Relaxed point defects in Ca2O3 (P2/c)

Each is one defect in a periodic cell, named by the atoms that it adds and removes. Nearby atoms may have rearranged, and its site needn't be the most stable one. Unless it was free, the lattice is the bulk crystal's, which may come from another functional.

One interstitial O atom (Ca48O73, charge -2), relaxed in r2SCAN+rVV10:
121
Lattice="-0.1607 6.9123 -6.8588 -0.1607 -6.9123 -6.8588 -16.3324 0 0.0148" pbc="T T T"
O -10.853 0.049 -13.633
O -14.241 -1.386 -12.098
Ca -10.781 -1.691 -11.963
O -8.463 -1.7 -12.007
Ca -6.042 -1.586 -12.042
O -4.58 0.169 -11.984
Ca -16.535 1.553 -11.985
O -2.535 -1.528 -11.925
O -12.999 -2.045 -11.604
O -13.015 1.452 -11.626
O -0.741 -0.267 -10.584
Ca -2.953 0.407 -10.513
Ca -3.267 -3.162 -10.388
Ca -8.388 -3.406 -10.288
Ca -8.504 0.018 -10.27
O -0.462 3.309 -10.326
O -10.804 -3.448 -10.222
Ca -13.429 -0.271 -10.161
O -10.898 0.013 -10.203
O -10.821 3.468 -10.204
O -15.872 -3.16 -10.091
O -6.352 -0.009 -10.14
O -15.8 0.337 -10.078
Ca -13.374 3.207 -10.121
O -15.5 3.792 -9.724
O -3.774 -1.284 -9.064
O -3.773 -4.853 -8.897
O -3.741 1.984 -8.948
O -14.166 -2.017 -8.709
O -14.098 1.367 -8.654
O -8.391 -5.14 -8.603
Ca -16.513 -4.927 -8.602
Ca -6.035 -1.708 -8.628
Ca -16.478 -1.388 -8.623
Ca -6.023 1.709 -8.644
O -14.019 4.964 -8.578
Ca -10.71 -5.187 -8.519
O -2.549 -1.957 -8.505
Ca -10.712 -1.745 -8.508
O -8.419 -1.728 -8.537
O -2.43 1.433 -8.48
Ca -10.691 1.733 -8.484
O -8.397 1.782 -8.54
Ca -16.379 2.016 -8.527
O -2.512 4.847 -8.495
Ca -10.653 5.197 -8.528
O -12.953 -4.832 -8.187
O -12.927 -1.388 -8.177
O -12.899 2.062 -8.122
O -12.79 5.647 -8.074
O -0.696 -3.113 -7.315
O -0.798 -6.601 -7.064
O -0.789 0.29 -7.104
O -0.729 3.721 -7.074
Ca -3.261 -0.245 -7.041
Ca -3.073 3.136 -7.014
Ca -8.35 -6.882 -6.871
Ca -2.982 -3.759 -6.9
Ca -8.346 -3.436 -6.864
O -6.042 -3.437 -6.914
Ca -8.31 0.031 -6.863
O -5.933 0.024 -6.904
O -5.961 3.475 -6.93
Ca -3.171 6.605 -6.942
O -10.752 -3.424 -6.782
O -10.702 0.023 -6.78
O -10.718 3.49 -6.776
Ca -8.295 3.497 -6.848
Ca -13.51 -6.56 -6.709
O -15.79 -3.725 -6.737
Ca -13.468 -3.116 -6.728
Ca -13.437 0.279 -6.687
Ca -13.381 3.784 -6.71
O -15.833 -0.336 -6.62
O -15.763 3.137 -6.582
O -15.816 6.63 -6.644
O -3.755 -1.996 -5.577
O -3.737 -5.482 -5.496
O -3.691 1.447 -5.521
O -3.616 4.706 -5.54
Ca -5.989 -5.163 -5.195
O -14.084 -4.767 -5.23
Ca -0.327 -2.172 -5.192
Ca -5.962 -1.705 -5.215
O -14.157 -1.412 -5.231
Ca -5.921 1.806 -5.206
O -14.086 2.043 -5.239
Ca -16.405 4.886 -5.161
Ca -10.633 -5.146 -5.113
O -8.339 -5.146 -5.135
Ca -10.614 -1.679 -5.084
O -8.298 -1.694 -5.137
O -2.534 -1.309 -5.074
Ca -16.445 1.385 -5.136
Ca -10.603 1.758 -5.082
O -8.273 1.761 -5.138
O -1.851 -4.137 -5.048
O -2.416 2.015 -5.001
O -12.846 -1.983 -4.791
O -12.836 1.397 -4.735
O -0.708 -0.352 -3.675
O -0.685 3.15 -3.674
Ca -3.189 -3.194 -3.624
O -5.871 -3.438 -3.506
O -5.828 0.039 -3.527
Ca -3.182 0.295 -3.536
O -5.853 3.504 -3.497
Ca -8.24 -3.441 -3.426
O -10.598 0.016 -3.365
Ca -8.212 0.036 -3.428
Ca -13.39 -0.308 -3.275
Ca -13.367 3.172 -3.303
O -15.75 0.267 -3.203
O -3.621 -1.421 -2.065
Ca -5.863 -1.726 -1.767
O -14.025 1.421 -1.843
O -8.207 -1.726 -1.743
Ca -16.363 -1.475 -1.727
Ca -5.862 1.753 -1.749
O -2.348 1.389 -1.617
O -5.978 0.002 -0.249

One interstitial O atom (Ca48O73, charge -4), relaxed in r2SCAN+rVV10:
121
Lattice="-0.1607 6.9123 -6.8588 -0.1607 -6.9123 -6.8588 -16.3324 0 0.0148" pbc="T T T"
Ca -8.606 0.008 -13.697
O -10.971 0.033 -13.619
O -4.533 0.427 -12.295
Ca -6.027 -1.522 -12.117
O -14.254 -1.394 -12.097
O -8.481 -1.715 -11.955
Ca -16.609 1.495 -12.003
Ca -10.777 -1.685 -11.902
O -2.538 -1.501 -11.901
Ca -10.83 1.767 -11.921
O -12.987 -1.996 -11.614
O -13.057 1.369 -11.527
O -0.816 -0.297 -10.562
Ca -3.11 0.4 -10.536
O -0.693 3.228 -10.493
Ca -3.431 -3.136 -10.4
Ca -8.32 -3.428 -10.254
O -5.964 -3.395 -10.328
Ca -8.424 3.479 -10.256
O -10.81 -3.451 -10.196
O -10.786 0.033 -10.207
Ca -8.427 0.015 -10.249
O -6.198 0.032 -10.22
Ca -13.457 3.194 -10.172
O -10.853 3.474 -10.201
Ca -13.541 -0.376 -9.993
O -15.889 0.342 -10.049
O -15.569 -2.991 -9.889
O -14.589 -2.258 -8.997
O -3.795 -1.292 -9.021
O -3.732 2.015 -8.881
Ca -16.487 -4.786 -8.697
O -14.155 1.463 -8.654
O -14.116 4.897 -8.66
O -8.396 -5.149 -8.552
Ca -6.04 -1.728 -8.611
Ca -0.321 -1.361 -8.585
Ca -5.998 1.715 -8.581
Ca -16.438 2.068 -8.568
Ca -10.695 -5.167 -8.49
O -2.605 -2.015 -8.46
Ca -10.709 -1.695 -8.474
O -8.389 -1.715 -8.548
O -2.424 1.409 -8.482
Ca -10.687 1.717 -8.48
O -8.385 1.774 -8.535
O -2.465 4.825 -8.461
Ca -10.707 5.178 -8.509
Ca -5.918 -5.282 -8.424
O -12.918 -4.828 -8.152
O -12.906 2.108 -8.176
O -12.76 -1.268 -8.064
O -12.902 5.583 -8.132
O -0.661 -6.548 -7.152
O -0.726 -3.127 -7.137
O -0.76 0.36 -7.069
O -0.686 3.769 -7.082
Ca -3.338 -0.252 -6.992
Ca -2.928 6.601 -7
Ca -2.982 -3.822 -6.862
O -6.104 -3.357 -6.88
Ca -13.495 -2.99 -6.868
O -6.01 -0.059 -6.946
O -6.004 3.461 -6.924
O -10.715 -3.44 -6.753
Ca -8.352 -3.423 -6.843
Ca -8.288 0.031 -6.825
Ca -2.995 3.004 -6.824
O -10.744 3.502 -6.757
Ca -8.288 3.506 -6.825
Ca -13.44 -6.564 -6.67
O -15.775 -3.731 -6.657
O -15.784 -0.298 -6.673
O -10.592 0.119 -6.696
Ca -13.328 0.307 -6.731
Ca -13.377 3.797 -6.709
O -4.354 -5.559 -6.578
O -15.722 3.163 -6.619
O -15.776 6.594 -6.591
O -3.824 1.324 -5.608
O -3.621 4.777 -5.58
O -3.695 -2.059 -5.485
O -14.052 -4.785 -5.255
Ca -16.408 -2.028 -5.152
Ca -5.936 -1.681 -5.18
O -14.114 -1.331 -5.233
Ca -5.878 1.781 -5.165
O -14.007 2.094 -5.218
O -8.359 -5.152 -5.111
Ca -6.02 -5.08 -5.131
Ca -10.619 -1.669 -5.093
O -8.307 -1.697 -5.091
O -2.397 -1.437 -5.091
Ca -16.276 1.404 -5.148
Ca -10.552 1.773 -5.059
O -8.265 1.768 -5.092
O -2.273 -4.798 -4.957
Ca -16.381 4.813 -5.037
O -12.854 -1.989 -4.788
O -12.78 1.404 -4.732
O -1.965 2.3 -4.694
O -0.954 3.034 -3.84
O -0.625 -0.315 -3.681
Ca -3.036 0.395 -3.698
O -5.905 -3.446 -3.475
Ca -2.973 -3.205 -3.546
O -5.893 0.005 -3.46
Ca -8.201 0.028 -3.373
Ca -13.316 -0.271 -3.271
O -10.65 0.013 -3.321
Ca -13.166 3.193 -3.285
O -15.675 0.307 -3.191
O -15.571 -3.059 -3.138
O -3.525 -1.373 -2.121
O -3.542 2.052 -2.119
Ca -5.83 -1.76 -1.771
O -13.99 1.435 -1.824
O -8.282 -1.764 -1.741
Ca -16.299 -1.412 -1.697
O -2.258 1.439 -1.685
O -6.193 -0.204 -0.219

One interstitial O atom (Ca48O73, charge -1, atomic moments summing to 0.9 μB), relaxed in r2SCAN+rVV10:
121
Lattice="-0.1607 6.9123 -6.8588 -0.1607 -6.9123 -6.8588 -16.3324 0 0.0148" pbc="T T T"
O -10.953 0.037 -13.634
Ca -6.025 -1.537 -12.057
O -14.234 -1.378 -12.102
O -4.483 0.392 -12.095
O -8.458 -1.704 -11.979
Ca -16.544 1.476 -12.019
Ca -10.773 -1.708 -11.934
O -2.511 -1.505 -11.861
Ca -10.799 1.775 -11.93
O -12.994 -2.034 -11.607
O -13.018 1.446 -11.616
O -0.751 -0.282 -10.551
O -0.788 3.19 -10.512
Ca -3.287 -3.169 -10.388
Ca -2.999 0.334 -10.427
Ca -8.35 -3.409 -10.263
O -10.796 -3.436 -10.207
Ca -13.444 -0.26 -10.151
O -10.875 0.014 -10.194
Ca -8.468 0.016 -10.248
O -6.256 0.004 -10.187
Ca -13.464 3.197 -10.154
O -10.833 3.476 -10.201
O -15.863 -3.137 -10.057
O -15.816 0.35 -10.062
O -3.771 -1.338 -8.982
O -3.749 2.008 -8.952
O -14.164 -2.018 -8.683
O -14.154 1.434 -8.68
O -14.156 4.88 -8.685
O -8.385 -5.14 -8.572
Ca -16.475 -4.881 -8.595
Ca -6.034 -1.713 -8.61
Ca -16.473 -1.395 -8.584
Ca -6.018 1.712 -8.609
Ca -16.462 2.052 -8.567
Ca -10.697 -5.163 -8.526
Ca -5.982 -5.182 -8.503
O -2.503 -1.97 -8.49
Ca -10.702 -1.723 -8.498
O -8.405 -1.705 -8.529
Ca -10.691 1.746 -8.485
O -8.383 1.776 -8.524
O -2.454 4.824 -8.489
Ca -10.698 5.191 -8.509
O -2.464 1.44 -8.44
O -12.93 -4.836 -8.2
O -12.926 -1.366 -8.175
O -12.916 2.085 -8.174
O -12.919 5.537 -8.187
O -0.692 -6.614 -7.11
O -0.717 -3.111 -7.143
O -0.772 0.32 -7.104
O -0.747 3.766 -7.094
Ca -2.988 -3.726 -6.96
Ca -3.22 -0.266 -6.989
Ca -3.183 3.149 -6.995
Ca -2.951 6.567 -6.951
O -6.063 -3.385 -6.888
O -5.903 0.02 -6.883
O -5.895 3.465 -6.906
Ca -8.392 -6.889 -6.848
O -10.775 -3.415 -6.771
Ca -8.354 -3.42 -6.848
O -10.71 0.042 -6.768
Ca -8.295 0.038 -6.832
O -10.72 3.492 -6.769
Ca -8.275 3.506 -6.831
Ca -13.379 -6.589 -6.721
O -15.77 -3.728 -6.661
Ca -13.382 -3.128 -6.728
Ca -13.419 0.331 -6.718
Ca -13.396 3.782 -6.716
O -15.8 -0.272 -6.634
O -15.777 3.16 -6.63
O -15.741 6.598 -6.635
O -4.109 -5.501 -6.193
O -3.69 -2.039 -5.522
O -3.678 1.416 -5.496
O -3.598 4.779 -5.52
O -14.086 -4.807 -5.269
O -14.093 -1.369 -5.258
Ca -5.936 -1.693 -5.184
Ca -5.911 1.798 -5.154
O -14.094 2.077 -5.243
O -8.356 -5.141 -5.113
Ca -6.051 -5.103 -5.112
O -2.293 -4.805 -5.051
Ca -16.405 -2.01 -5.148
Ca -10.606 -1.67 -5.071
O -8.289 -1.682 -5.112
Ca -16.44 1.444 -5.143
Ca -10.59 1.77 -5.069
O -8.262 1.769 -5.116
Ca -16.383 4.879 -5.144
O -2.422 -1.405 -5.048
O -2.414 2.033 -5.006
O -12.842 -2.003 -4.761
O -12.833 1.444 -4.759
O -0.689 -0.307 -3.669
O -0.671 3.17 -3.658
Ca -3.049 -3.197 -3.582
O -5.878 -3.434 -3.476
O -5.803 0.037 -3.479
Ca -3.137 0.273 -3.531
O -5.805 3.5 -3.47
Ca -8.262 -3.418 -3.392
Ca -8.198 0.04 -3.396
Ca -13.332 -0.261 -3.297
O -10.632 0.023 -3.345
Ca -13.34 3.191 -3.295
O -15.653 -3.123 -3.193
O -15.719 0.306 -3.22
O -3.561 2.054 -2.061
O -3.578 -1.447 -2.039
Ca -5.855 -1.722 -1.753
O -14.012 1.421 -1.83
O -8.236 -1.728 -1.722
Ca -16.299 -1.435 -1.729
O -2.286 1.403 -1.645
O -6.051 -0.059 -0.188

One interstitial O atom (Ca48O73, charge -3, atomic moments summing to 0.9 μB), relaxed in r2SCAN+rVV10:
121
Lattice="-0.1607 6.9123 -6.8588 -0.1607 -6.9123 -6.8588 -16.3324 0 0.0148" pbc="T T T"
O -10.941 0.037 -13.64
Ca -6.046 -1.544 -12.085
O -14.256 -1.394 -12.106
O -4.484 0.377 -12.108
O -8.466 -1.698 -11.983
Ca -16.538 1.469 -12.032
Ca -10.777 -1.675 -11.921
O -2.539 -1.519 -11.883
Ca -10.823 1.773 -11.93
O -12.984 -1.994 -11.635
O -13.053 1.365 -11.549
O -0.78 -0.283 -10.575
O -0.782 3.186 -10.499
Ca -3.448 -3.168 -10.397
Ca -3.014 0.341 -10.437
Ca -8.354 -3.414 -10.273
O -5.972 -3.401 -10.329
Ca -8.457 0.024 -10.254
O -10.801 -3.445 -10.214
O -10.805 0.032 -10.214
O -6.244 0.021 -10.201
Ca -13.465 3.183 -10.191
O -10.838 3.481 -10.208
O -15.859 0.354 -10.055
Ca -13.508 -0.377 -10.002
O -15.568 -3.003 -9.886
O -14.576 -2.266 -9.009
O -3.821 -1.305 -9.011
O -3.719 2 -8.893
Ca -16.481 -4.804 -8.691
O -14.16 1.461 -8.664
O -14.143 4.873 -8.689
O -8.385 -5.142 -8.572
Ca -6.066 -1.711 -8.616
Ca -0.28 -1.359 -8.588
Ca -6.005 1.724 -8.588
Ca -16.435 2.057 -8.557
Ca -10.688 -5.157 -8.499
Ca -5.986 -5.205 -8.531
O -2.58 -1.972 -8.505
Ca -10.713 -1.698 -8.473
O -8.391 -1.717 -8.548
O -2.42 1.4 -8.455
Ca -10.697 1.725 -8.488
O -8.383 1.787 -8.541
O -2.484 4.816 -8.463
Ca -10.704 5.187 -8.514
O -12.911 -4.836 -8.166
O -12.911 2.105 -8.189
O -12.921 5.548 -8.17
O -12.767 -1.274 -8.063
O -0.683 -6.578 -7.138
O -0.744 -3.114 -7.148
O -0.764 0.347 -7.062
O -0.699 3.762 -7.082
Ca -2.998 -3.726 -6.955
Ca -3.362 -0.24 -6.974
Ca -2.961 6.564 -6.986
O -6.046 -3.4 -6.895
Ca -13.502 -3 -6.88
O -6.01 -0.056 -6.945
O -6.004 3.5 -6.919
Ca -8.396 -6.885 -6.848
O -10.692 -3.443 -6.763
Ca -8.339 -3.418 -6.848
Ca -8.302 0.039 -6.835
Ca -2.992 3.004 -6.811
O -10.739 3.51 -6.769
Ca -8.302 3.507 -6.838
Ca -13.406 -6.585 -6.69
O -15.802 -3.728 -6.662
O -15.786 -0.304 -6.664
O -10.594 0.118 -6.709
Ca -13.336 0.302 -6.737
Ca -13.382 3.788 -6.717
O -15.736 3.156 -6.619
O -15.778 6.575 -6.603
O -4.087 -5.495 -6.175
O -3.83 1.334 -5.593
O -3.627 4.771 -5.564
O -3.706 -2.06 -5.503
O -14.048 -4.8 -5.286
Ca -16.427 -2.027 -5.152
Ca -5.946 -1.68 -5.18
O -14.13 -1.348 -5.23
Ca -5.899 1.776 -5.188
O -14.019 2.09 -5.224
O -8.352 -5.141 -5.116
Ca -6.045 -5.106 -5.119
Ca -10.628 -1.671 -5.107
O -8.302 -1.697 -5.103
O -2.418 -1.438 -5.076
Ca -16.277 1.398 -5.138
Ca -10.564 1.776 -5.076
O -8.272 1.78 -5.111
O -2.287 -4.788 -5.023
Ca -16.371 4.794 -5.034
O -12.861 -1.999 -4.798
O -12.787 1.405 -4.748
O -1.971 2.294 -4.674
O -0.96 3.023 -3.818
O -0.642 -0.321 -3.67
Ca -3.039 0.4 -3.684
O -5.87 -3.439 -3.473
Ca -3.056 -3.181 -3.538
O -5.903 0.017 -3.466
Ca -8.263 -3.418 -3.396
Ca -8.221 0.041 -3.406
Ca -13.314 -0.272 -3.286
O -10.65 0.014 -3.331
Ca -13.159 3.191 -3.299
O -15.648 -3.117 -3.186
O -15.686 0.292 -3.185
O -3.537 -1.363 -2.115
O -3.57 2.032 -2.048
Ca -5.836 -1.721 -1.76
O -13.989 1.428 -1.825
O -8.248 -1.72 -1.726
Ca -16.301 -1.429 -1.703
O -2.278 1.423 -1.636
O -6.056 -0.058 -0.196

Ca in place of one O atom (Ca49O71, charge +2), relaxed in r2SCAN+rVV10:
120
Lattice="-0.1607 6.9123 -6.8588 -0.1607 -6.9123 -6.8588 -16.3324 0 0.0148" pbc="T T T"
Ca -8.478 0.004 -13.689
O -10.919 0.043 -13.624
O -14.3 -1.366 -12.132
Ca -0.438 1.509 -12.103
Ca -10.778 -1.723 -11.965
O -8.471 -1.719 -11.973
O -2.638 -1.439 -11.866
Ca -10.703 1.674 -11.865
O -8.438 1.709 -11.949
O -13.12 1.687 -11.844
O -13.009 -1.971 -11.723
O -0.929 -0.238 -10.621
O -0.95 3.167 -10.495
Ca -3.342 -3.181 -10.408
Ca -3.378 0.262 -10.396
Ca -8.408 -3.449 -10.26
Ca -13.425 -0.19 -10.253
Ca -8.362 -0.006 -10.252
O -6.002 0.005 -10.323
O -10.871 -3.465 -10.215
O -10.907 0.008 -10.208
O -15.956 0.362 -10.154
O -10.77 3.451 -10.229
Ca -8.376 3.459 -10.246
Ca -13.689 3.203 -10.126
O -15.966 -3.206 -9.917
O -14.233 -1.894 -8.976
O -3.843 -4.809 -8.914
O -3.79 -1.445 -8.91
O -3.782 1.982 -8.858
Ca -0.371 -1.321 -8.712
O -14.231 1.351 -8.711
O -14.243 4.903 -8.658
Ca -6.036 -5.172 -8.564
Ca -6.025 -1.759 -8.595
O -8.382 -1.708 -8.561
Ca -6.024 1.716 -8.587
Ca -0.244 2.004 -8.595
Ca -6.042 5.162 -8.579
Ca -10.678 -5.218 -8.516
O -8.374 -5.181 -8.55
Ca -10.689 -1.688 -8.547
Ca -10.712 1.75 -8.492
O -8.381 1.715 -8.547
Ca -10.711 5.18 -8.499
O -8.38 5.189 -8.539
O -2.524 -2.049 -8.422
O -2.512 1.346 -8.418
O -2.558 4.841 -8.434
O -12.978 2.016 -8.246
O -13.002 -4.696 -8.133
O -13.016 -1.66 -8.14
Ca -14.891 -3.336 -7.433
O -0.767 0.227 -7.067
O -0.814 3.718 -7.058
Ca -3.053 -3.756 -6.931
O -5.962 -3.451 -6.882
O -0.575 -3.544 -6.884
Ca -3.318 -0.283 -6.946
O -5.926 -0.014 -6.895
Ca -3.187 3.154 -6.942
O -5.976 3.445 -6.898
Ca -3.294 6.583 -6.94
Ca -13.492 -6.629 -6.769
O -10.522 -3.453 -6.768
Ca -8.262 -3.445 -6.825
O -10.778 -0.045 -6.77
Ca -8.307 0.008 -6.836
Ca -13.426 0.217 -6.757
O -10.756 3.461 -6.785
Ca -8.33 3.452 -6.834
Ca -13.443 3.737 -6.764
O -15.879 6.647 -6.652
O -15.808 -0.444 -6.65
O -15.819 3.142 -6.649
Ca -12.549 -3.278 -6.365
O -3.735 -5.511 -5.51
O -14.263 -4.656 -5.479
O -3.725 -2.08 -5.501
O -3.734 1.437 -5.483
O -3.741 4.838 -5.483
O -14.062 -1.642 -5.372
O -14.108 2.039 -5.277
Ca -5.942 -5.161 -5.177
Ca -5.946 -1.719 -5.17
Ca -0.123 1.433 -5.2
Ca -5.959 1.766 -5.175
Ca -0.119 4.902 -5.16
Ca -5.968 5.188 -5.171
Ca -0.269 -1.973 -5.074
O -8.258 -1.694 -5.093
Ca -10.619 1.732 -5.086
O -8.3 1.731 -5.119
O -2.513 -1.394 -4.975
O -2.453 2.004 -4.984
O -2.525 -4.879 -4.934
Ca -10.508 -1.603 -4.943
O -12.871 1.366 -4.78
O -12.811 -1.984 -4.601
O -0.745 3.174 -3.684
O -0.78 -0.215 -3.577
O -5.829 -3.453 -3.453
Ca -3.241 -3.195 -3.497
O -5.814 0.022 -3.46
Ca -3.312 0.275 -3.52
O -5.885 3.47 -3.469
Ca -8.192 0.025 -3.38
Ca -13.198 3.224 -3.397
Ca -13.449 -0.251 -3.286
O -10.606 0.031 -3.315
O -15.716 0.228 -3.264
O -15.818 -3.145 -3.193
O -3.663 -1.446 -2.038
Ca -0.353 1.805 -1.907
O -14.107 1.576 -1.758
Ca -0.095 -1.483 -1.689
O -2.517 1.343 -1.57
O -12.802 -1.383 -1.369
O -0.729 0.241 -0.244
O -5.785 -0.017 -0.036

Ca in place of one O atom (Ca49O71, charge +4), loosely relaxed in r2SCAN+rVV10:
120
Lattice="-0.1607 6.9123 -6.8588 -0.1607 -6.9123 -6.8588 -16.3324 0 0.0148" pbc="T T T"
O -14.345 -1.426 -12.143
Ca -0.427 1.479 -12.053
O -8.46 -1.676 -12.011
Ca -6.07 -1.683 -12.023
O -2.571 -1.346 -11.868
O -13.011 1.346 -11.762
O -13.045 -2.006 -11.693
O -1.137 3.12 -10.552
O -0.823 -0.205 -10.465
Ca -3.224 -3.15 -10.398
Ca -3.317 0.295 -10.394
O -10.805 -3.41 -10.258
Ca -8.368 -3.404 -10.301
Ca -8.374 0.049 -10.308
O -6.03 0.045 -10.344
Ca -13.733 -0.371 -10.218
O -10.81 0.294 -10.183
O -15.891 -3.126 -10.082
O -15.873 0.44 -10.004
Ca -11.92 2.134 -10.042
O -3.782 -1.427 -8.929
O -13.849 1.629 -8.865
O -3.763 2.024 -8.884
O -14.175 -2.089 -8.714
Ca -6.004 -1.749 -8.654
O -14.25 4.955 -8.698
Ca -0.21 -4.869 -8.614
Ca -10.707 -1.74 -8.568
O -8.395 -1.669 -8.569
Ca -0.204 -1.445 -8.572
Ca -5.968 1.71 -8.599
O -8.293 1.778 -8.592
Ca -0.413 2.015 -8.535
O -2.565 4.888 -8.457
O -2.509 -1.998 -8.418
O -2.555 1.359 -8.357
O -12.91 -4.986 -8.304
O -12.962 -1.375 -8.215
O -12.963 5.475 -8.16
Ca -10.384 1.579 -8.008
O -12.696 2.116 -8.027
O -0.865 -6.531 -7.103
O -0.765 -3.18 -7.078
O -0.847 3.796 -7.085
Ca -3.223 -3.738 -6.993
O -0.64 0.164 -6.954
Ca -3.234 6.656 -6.984
Ca -8.285 -3.435 -6.901
O -5.977 -3.448 -6.927
Ca -13.359 -3.256 -6.868
Ca -3.355 -0.271 -6.944
O -5.884 -0.017 -6.911
Ca -3.262 3.225 -6.944
O -5.886 3.486 -6.914
Ca -13.668 -6.66 -6.807
O -10.78 -3.436 -6.845
Ca -8.161 -0.051 -6.808
Ca -13.403 0.322 -6.76
O -10.607 3.49 -6.831
Ca -8.213 3.513 -6.846
Ca -13.62 3.774 -6.767
O -10.717 -0.048 -6.733
O -15.88 3.164 -6.678
O -15.606 -0.369 -6.582
O -15.929 6.666 -6.605
O -15.776 -3.639 -6.51
Ca -10.547 -5.321 -5.57
O -3.758 -5.512 -5.522
O -3.767 -2.086 -5.543
O -3.71 1.474 -5.466
O -14.108 -4.897 -5.362
O -3.682 4.942 -5.446
O -14.095 2.037 -5.304
Ca -5.938 -5.176 -5.237
Ca -0.421 -1.889 -5.211
Ca -5.928 -1.699 -5.185
Ca -10.592 -1.604 -5.225
O -8.303 1.731 -5.182
Ca -5.919 1.777 -5.16
Ca -0.178 4.915 -5.154
O -8.343 -5.115 -5.146
O -8.309 -1.763 -5.124
Ca -16.421 1.48 -5.12
O -2.418 2.078 -5.055
Ca -10.62 5.159 -5.148
O -2.53 -4.854 -5.031
O -2.597 -1.378 -4.998
Ca -10.604 1.788 -4.997
O -12.973 -1.984 -4.852
O -12.861 1.374 -4.805
O -12.072 -2.702 -3.881
O -0.763 -0.193 -3.655
O -0.709 3.192 -3.653
Ca -14.184 -3.524 -3.544
O -5.788 -3.444 -3.493
Ca -3.271 -3.164 -3.532
O -5.895 0.023 -3.496
Ca -3.102 0.345 -3.533
O -5.899 3.487 -3.497
Ca -7.995 -3.444 -3.439
O -10.666 0.007 -3.381
Ca -8.216 0.007 -3.442
Ca -13.41 3.159 -3.378
O -15.711 0.254 -3.267
O -16.185 -3.005 -3.164
Ca -13.162 -0.256 -3.229
O -3.641 -1.36 -2.083
O -3.636 2.08 -2.088
O -14.077 1.419 -1.888
O -8.23 -1.758 -1.777
Ca -5.827 -1.702 -1.762
Ca -5.854 1.744 -1.782
Ca -10.516 1.756 -1.786
Ca -0.15 -1.327 -1.693
O -8.224 1.741 -1.734
Ca -10.541 -1.623 -1.602
O -2.374 1.461 -1.599
O -10.454 -0.057 -0.054
Ca -8.064 -0.017 -0.058
O -5.777 -0.002 -0.078

Ca in place of one O atom (Ca49O71, charge -2), relaxed in r2SCAN+rVV10:
120
Lattice="-0.1607 6.9123 -6.8588 -0.1607 -6.9123 -6.8588 -16.3324 0 0.0148" pbc="T T T"
O -14.366 -1.334 -12.07
Ca -16.61 1.475 -12.068
O -2.634 -1.373 -11.897
Ca -10.81 1.806 -11.899
O -13.059 -1.943 -11.692
O -1.188 3.003 -10.684
O -0.864 -0.234 -10.502
Ca -3.245 0.356 -10.468
Ca -3.295 -3.142 -10.437
O -5.998 0.007 -10.385
O -10.564 -0.243 -10.253
Ca -8.346 -0.026 -10.337
O -12.354 1.827 -10.32
Ca -13.558 -0.039 -10.169
O -15.973 -3.122 -10.066
O -15.91 0.39 -10.034
O -15.711 3.947 -9.78
O -3.809 -1.361 -9.02
O -14.492 4.55 -9.007
O -3.795 2.014 -8.943
Ca -12.156 3.568 -8.923
O -14.194 -1.979 -8.762
Ca -6.022 -1.745 -8.653
Ca -6.025 1.704 -8.659
Ca -0.299 2.141 -8.692
Ca -10.703 -5.117 -8.561
Ca -0.22 -4.859 -8.596
Ca -10.691 -1.816 -8.58
O -8.334 -1.77 -8.596
Ca -10.73 1.347 -8.611
O -8.355 1.688 -8.626
O -2.562 -2.016 -8.516
Ca -16.502 -1.39 -8.545
O -2.593 4.843 -8.491
O -12.93 -4.937 -8.394
O -2.547 1.397 -8.422
O -12.924 -1.359 -8.282
O -14.236 1.452 -8.342
O -12.654 5.563 -8.115
O -12.955 1.894 -7.678
O -0.934 -3.082 -7.151
O -0.846 -6.588 -7.122
O -0.759 0.275 -7.066
O -0.966 3.826 -7.057
Ca -3.234 -3.761 -7.022
O -5.946 -3.449 -6.956
Ca -3.216 -0.299 -7.021
O -5.912 -0.001 -6.957
Ca -3.272 3.164 -7.008
O -5.896 3.445 -6.965
O -10.667 3.454 -6.998
Ca -3.209 6.615 -7.037
Ca -8.343 -3.423 -6.854
Ca -13.471 -3.251 -6.916
Ca -8.308 -0.019 -6.892
Ca -8.35 3.452 -6.949
Ca -8.252 -6.834 -6.83
Ca -13.496 -6.676 -6.837
O -10.756 -3.438 -6.825
O -10.633 -0.052 -6.838
O -10.565 -6.726 -6.71
O -15.936 -3.637 -6.68
Ca -13.853 3.83 -6.743
O -15.905 6.553 -6.684
O -16.032 3.198 -6.586
O -15.887 -0.432 -6.477
Ca -13.576 0.075 -6.548
O -3.85 -5.591 -5.689
O -14.164 -5.019 -5.628
O -3.733 -2.058 -5.578
O -3.731 1.408 -5.554
O -3.702 4.878 -5.542
Ca -5.953 -5.133 -5.199
O -8.241 -1.68 -5.209
Ca -5.938 -1.698 -5.224
Ca -0.16 1.419 -5.152
Ca -10.694 1.752 -5.198
O -8.289 1.754 -5.211
Ca -5.956 1.765 -5.242
O -14.197 2.039 -5.188
Ca -10.639 5.207 -5.161
O -8.257 5.163 -5.22
Ca -5.934 5.21 -5.237
O -8.263 -5.13 -5.134
O -2.59 -4.916 -5.13
O -13.195 -1.805 -5.081
Ca -10.767 -1.666 -5.137
O -2.527 -1.372 -5.051
O -2.485 2.058 -5.059
Ca -0.206 4.942 -5.119
Ca -0.329 -2.144 -5.031
O -12.95 1.366 -4.708
Ca -13.835 -3.76 -4
O -0.819 -0.284 -3.658
O -0.77 3.163 -3.666
Ca -3.131 -3.215 -3.605
Ca -3.186 0.312 -3.589
O -5.808 -3.442 -3.517
Ca -8.23 0.037 -3.52
O -5.826 0.042 -3.544
O -10.634 3.442 -3.453
Ca -8.251 3.466 -3.496
O -5.849 3.472 -3.538
Ca -8.19 -3.395 -3.438
O -10.333 -3.049 -3.397
O -10.571 0.12 -3.432
Ca -13.394 3.224 -3.389
Ca -13.36 -0.412 -3.183
O -15.811 0.26 -3.233
O -3.643 -1.39 -2.149
O -3.647 2.068 -2.134
O -14.102 1.443 -1.904
Ca -5.839 -1.719 -1.787
Ca -5.875 1.73 -1.787
O -8.198 1.758 -1.757
O -8.085 -1.633 -1.712
Ca -0.181 -1.399 -1.728
O -2.394 1.418 -1.655
Ca -10.325 -1.321 -1.612
O -5.77 -0.006 -0.107
